Relaxed crystal structures

Tb5GeTe5 (C2/m), relaxed in r2SCAN:
{"group": "C2/m", "cell": {"a": 13.733, "b": 6.12, "c": 8.63, "beta": 108.67}, "sites": [["Tb", "2a", 0, 0, 0], ["Tb", "4i", 0.3443, 0, 0.1607], ["Tb", "4i", 0.3436, 0, 0.682], ["Ge", "2b", 0, 0.5, 0], ["Te", "2d", 0, 0.5, 0.5], ["Te", "4i", 0.1653, 0, 0.8281], ["Te", "4i", 0.1719, 0, 0.3352]]}

Rh7Te10 (P-1), relaxed in r2SCAN:
{"group": "P-1", "cell": {"a": 8.845, "b": 8.975, "c": 10.505, "alpha": 76.15, "beta": 74.35, "gamma": 79.04}, "sites": [["Rh", "2i", 0.0444, 0.068, 0.2948], ["Rh", "2i", 0.1007, 0.5997, 0.103], ["Rh", "2i", 0.1565, 0.1342, 0.9147], ["Rh", "2i", 0.2535, 0.2583, 0.4925], ["Rh", "2i", 0.3022, 0.7997, 0.3027], ["Rh", "2i", 0.363, 0.331, 0.1132], ["Rh", "2i", 0.4392, 0.4737, 0.697], ["Te", "2i", 0.0044, 0.7726, 0.2947], ["Te", "2i", 0.0939, 0.3427, 0.3027], ["Te", "2i", 0.1115, 0.8574, 0.8992], ["Te", "2i", 0.1931, 0.431, 0.9085], ["Te", "2i", 0.2043, 0.9697, 0.4952], ["Te", "2i", 0.2953, 0.5398, 0.4982], ["Te", "2i", 0.3132, 0.0559, 0.1024], ["Te", "2i", 0.3964, 0.6296, 0.1061], ["Te", "2i", 0.401, 0.1715, 0.6971], ["Te", "2i", 0.4845, 0.7527, 0.6956]]}
